Relaxed structures: P4/mmm MnPt(110) on I4/mmm VNi3(101)

2 cells of MnPt(110) on 2 of VNi3(101), with [001] along [010]; the film is strained by −0.9% and −4.5% in the plane and +3.0% along its normal. The learned potential PET-MAD placed the film on the substrate, for up to three pairs of terminations. DFT then relaxed up to 6 Å on each side of the interface, with the rest of the substrate held and the rest of the film rigid, and the same atoms of each slab alone.

The interface (12 Mn, 24 Ni, 12 Pt and 8 V atoms), relaxed in r2SCAN+rVV10:
56
Lattice="3.484 0 0 0 7.9173 0 0 0 38.4" pbc="T T F"
Ni 1.742 2.549 7.435
Ni 3.483 6.508 7.435
Ni 0.001 0.959 8.211
Ni 1.743 4.917 8.211
V 0.002 3.353 8.837
V 1.744 7.311 8.837
Ni 1.742 1.735 9.722
Ni 0 5.694 9.722
Ni 0 0.143 10.482
Ni 1.742 4.101 10.482
Ni 0 2.511 11.23
Ni 1.742 6.47 11.23
V 1.741 0.902 12.018
V 3.483 4.861 12.018
Ni 1.742 3.255 12.786
Ni 0 7.214 12.786
Ni 0 1.659 13.568
Ni 1.742 5.618 13.568
Ni 1.747 0.06 14.357
Ni 3.479 4.019 14.357
V 1.759 2.422 15.115
V 3.466 6.381 15.115
Ni 0.021 0.817 15.915
Ni 1.721 4.775 15.915
Ni 0.046 3.192 16.688
Ni 1.696 7.151 16.687
Ni 1.822 1.594 17.445
Ni 3.404 5.553 17.445
V 1.865 3.954 18.299
V 3.361 7.913 18.299
Ni 0.233 2.38 18.941
Ni 1.509 6.339 18.94
Pt 0.86 0.398 20.654
Pt 0.877 4.357 20.653
Mn 2.491 2.367 20.85
Mn 2.729 6.326 20.852
Mn 2.622 0.391 22.765
Mn 2.599 4.35 22.764
Pt 0.84 2.373 22.858
Pt 0.897 6.331 22.859
Pt 0.871 0.398 24.873
Mn 2.603 2.377 24.888
Pt 0.866 4.356 24.873
Mn 2.618 6.335 24.889
Mn 2.61 0.399 26.939
Pt 0.869 2.378 26.939
Mn 2.61 4.357 26.939
Pt 0.869 6.336 26.939
Pt 0.869 0.399 28.997
Mn 2.61 2.378 28.997
Pt 0.869 4.357 28.997
Mn 2.61 6.336 28.997
Mn 2.61 0.399 31.055
Pt 0.869 2.378 31.055
Mn 2.61 4.357 31.055
Pt 0.869 6.336 31.055

The slab of I4/mmm VNi3(101) alone (24 Ni and 8 V atoms), relaxed in r2SCAN+rVV10:
32
Lattice="3.484 0 0 0 7.9173 0 0 0 25.6" pbc="T T F"
Ni 1.742 2.549 7.054
Ni 3.483 6.508 7.054
Ni 0.001 0.959 7.83
Ni 1.743 4.917 7.83
V 0.002 3.353 8.456
V 1.744 7.311 8.456
Ni 1.742 1.735 9.341
Ni 0 5.694 9.341
Ni 0 0.143 10.101
Ni 1.742 4.101 10.101
Ni 0 2.511 10.849
Ni 1.742 6.47 10.849
V 1.741 0.902 11.638
V 3.483 4.861 11.638
Ni 1.742 3.255 12.405
Ni 0 7.214 12.405
Ni 0 1.659 13.188
Ni 1.742 5.618 13.188
Ni 1.742 0.058 13.973
Ni 0 4.017 13.973
V 1.742 2.418 14.738
V 0 6.377 14.738
Ni 0 0.827 15.533
Ni 1.742 4.785 15.533
Ni 0 3.19 16.305
Ni 1.742 7.149 16.306
Ni 1.742 1.571 17.139
Ni 0 5.529 17.139
V 0 0.012 17.817
V 1.742 3.97 17.817
Ni 0 2.424 18.562
Ni 1.742 6.382 18.562

The strained slab of P4/mmm MnPt(110) alone (12 Mn and 12 Pt atoms), relaxed in r2SCAN+rVV10:
24
Lattice="3.484 0 0 0 7.9173 0 0 0 24" pbc="T T F"
Mn 2.61 2.348 6.684
Mn 2.61 6.306 6.684
Pt 0.867 0.369 6.947
Pt 0.867 4.327 6.947
Mn 2.61 0.369 8.883
Pt 0.868 2.348 8.907
Mn 2.61 4.327 8.883
Pt 0.868 6.307 8.907
Pt 0.868 0.368 10.97
Mn 2.61 2.347 10.952
Pt 0.868 4.327 10.97
Mn 2.61 6.306 10.952
Mn 2.61 0.368 13.029
Pt 0.868 2.348 13.029
Mn 2.61 4.327 13.029
Pt 0.868 6.306 13.029
Pt 0.868 0.368 15.087
Mn 2.61 2.348 15.087
Pt 0.868 4.327 15.087
Mn 2.61 6.306 15.087
Mn 2.61 0.368 17.145
Pt 0.868 2.348 17.145
Mn 2.61 4.327 17.145
Pt 0.868 6.306 17.145

The interface (12 Mn, 24 Ni, 12 Pt and 8 V atoms), relaxed in r2SCAN+rVV10:
56
Lattice="3.484 0 0 0 7.9173 0 0 0 38.4" pbc="T T F"
Ni 1.741 0.209 7.459
Ni 3.483 4.167 7.459
Ni 1.742 2.585 8.076
Ni 0 6.544 8.076
Ni 0 1.001 8.864
Ni 1.742 4.96 8.864
V 3.483 3.332 9.567
V 1.741 7.291 9.567
Ni 1.742 1.739 10.425
Ni 0 5.697 10.425
Ni 0.001 0.146 11.175
Ni 1.743 4.105 11.175
Ni 0.001 2.499 11.955
Ni 1.742 6.458 11.955
V 1.742 0.892 12.713
V 0 4.851 12.713
Ni 1.742 3.255 13.495
Ni 0 7.214 13.495
Ni 0 1.663 14.279
Ni 1.742 5.621 14.279
Ni 1.752 0.069 15.048
Ni 3.474 4.027 15.047
V 1.736 2.412 15.856
V 0.006 6.37 15.856
Ni 0.026 0.836 16.614
Ni 1.716 4.795 16.615
Ni 3.423 3.171 17.365
Ni 1.804 7.129 17.365
Ni 1.85 1.536 18.289
Ni 3.376 5.494 18.292
V 1.489 3.897 18.886
V 0.255 7.857 18.885
Pt 0.879 2.098 20.676
Pt 0.875 6.057 20.673
Mn 2.519 0.146 20.863
Mn 2.72 4.104 20.86
Mn 2.613 2.068 22.764
Mn 2.626 6.027 22.763
Pt 0.846 0.08 22.881
Pt 0.909 4.039 22.88
Mn 2.612 0.07 24.902
Pt 0.875 2.048 24.893
Mn 2.627 4.029 24.902
Pt 0.88 6.006 24.892
Pt 0.878 0.064 26.959
Mn 2.619 2.044 26.959
Pt 0.878 4.023 26.959
Mn 2.619 6.002 26.959
Mn 2.619 0.064 29.017
Pt 0.878 2.044 29.017
Mn 2.619 4.023 29.017
Pt 0.878 6.002 29.017
Pt 0.878 0.064 31.074
Mn 2.619 2.044 31.074
Pt 0.878 4.023 31.074
Mn 2.619 6.002 31.074

The slab of I4/mmm VNi3(101) alone (24 Ni and 8 V atoms), relaxed in r2SCAN+rVV10:
32
Lattice="3.484 0 0 0 7.9173 0 0 0 25.6" pbc="T T F"
Ni 1.741 0.209 7.147
Ni 3.483 4.167 7.147
Ni 1.742 2.585 7.763
Ni 0 6.544 7.763
Ni 0 1.001 8.552
Ni 1.742 4.96 8.552
V 3.483 3.332 9.255
V 1.741 7.291 9.255
Ni 1.742 1.739 10.113
Ni 0 5.697 10.113
Ni 0.001 0.146 10.862
Ni 1.743 4.105 10.862
Ni 0.001 2.499 11.643
Ni 1.742 6.458 11.643
V 1.742 0.892 12.401
V 0 4.851 12.401
Ni 1.742 3.255 13.183
Ni 0 7.214 13.183
Ni 0 1.66 13.979
Ni 1.742 5.619 13.979
Ni 1.742 0.061 14.752
Ni 0 4.02 14.752
V 1.742 2.417 15.508
V 0 6.375 15.508
Ni 0 0.812 16.31
Ni 1.742 4.771 16.31
Ni 0 3.144 17.144
Ni 1.742 7.102 17.144
Ni 1.742 1.553 17.901
Ni 0 5.512 17.901
V 0 0.055 18.473
V 1.742 4.014 18.473

The interface (12 Mn, 24 Ni, 12 Pt and 8 V atoms), relaxed in r2SCAN+rVV10:
56
Lattice="3.484 0 0 0 7.9173 0 0 0 38.4" pbc="T T F"
Ni 1.74 3.317 7.49
Ni 3.482 7.276 7.49
V 3.483 1.794 8.226
V 1.741 5.752 8.226
Ni 1.74 0.218 8.926
Ni 3.482 4.176 8.926
Ni 1.742 2.559 9.741
Ni 0 6.518 9.741
Ni 0.001 0.975 10.515
Ni 1.742 4.934 10.515
V 3.483 3.339 11.316
V 1.741 7.298 11.316
Ni 1.742 1.73 12.075
Ni 3.483 5.689 12.075
Ni 0 0.126 12.845
Ni 1.742 4.084 12.845
Ni 0 2.488 13.627
Ni 1.742 6.447 13.627
V 1.742 0.899 14.418
V 0 4.849 14.412
Ni 1.742 3.237 15.201
Ni 0 7.215 15.185
Ni 0 1.65 15.998
Ni 1.742 5.612 15.966
Ni 1.742 0.105 16.723
Ni 0 4.032 16.713
V 0 6.393 17.549
V 1.742 2.421 17.611
Ni 1.742 4.801 18.303
Ni 0 0.885 18.399
Ni 1.742 7.082 18.879
Ni 0 3.309 19.001
Pt 0 5.708 20.347
Mn 1.742 3.739 20.739
Pt 0 1.747 20.881
Mn 1.742 7.776 20.973
Mn 1.742 5.726 22.643
Pt 0 3.786 22.846
Mn 1.742 1.799 22.868
Pt 0 7.687 22.925
Pt 0 1.777 24.926
Mn 1.742 3.762 24.887
Pt 0 5.722 24.881
Mn 1.742 7.702 24.925
Mn 1.742 1.763 26.964
Pt 0 3.743 26.964
Mn 1.742 5.722 26.964
Pt 0 7.701 26.964
Pt 0 1.763 29.021
Mn 1.742 3.743 29.021
Pt 0 5.722 29.021
Mn 1.742 7.701 29.021
Mn 1.742 1.763 31.079
Pt 0 3.743 31.079
Mn 1.742 5.722 31.079
Pt 0 7.701 31.079

The slab of I4/mmm VNi3(101) alone (24 Ni and 8 V atoms), relaxed in r2SCAN+rVV10:
32
Lattice="3.484 0 0 0 7.9173 0 0 0 25.6" pbc="T T F"
Ni 1.74 3.317 7.052
Ni 3.482 7.276 7.052
V 3.483 1.794 7.789
V 1.741 5.752 7.789
Ni 1.74 0.218 8.488
Ni 3.482 4.176 8.488
Ni 1.742 2.559 9.303
Ni 0 6.518 9.303
Ni 0.001 0.975 10.077
Ni 1.742 4.934 10.077
V 3.483 3.339 10.878
V 1.741 7.298 10.878
Ni 1.742 1.73 11.638
Ni 3.483 5.689 11.638
Ni 0 0.126 12.407
Ni 1.742 4.084 12.407
Ni 0 2.488 13.189
Ni 1.742 6.447 13.189
V 1.742 0.888 13.991
V 0 4.847 13.991
Ni 1.742 3.244 14.759
Ni 0 7.202 14.759
Ni 0 1.65 15.515
Ni 1.742 5.609 15.515
Ni 1.742 0.064 16.289
Ni 0 4.023 16.29
V 1.742 2.417 17.171
V 0 6.376 17.171
Ni 0 0.857 17.803
Ni 1.742 4.816 17.804
Ni 0 3.208 18.586
Ni 1.742 7.168 18.586
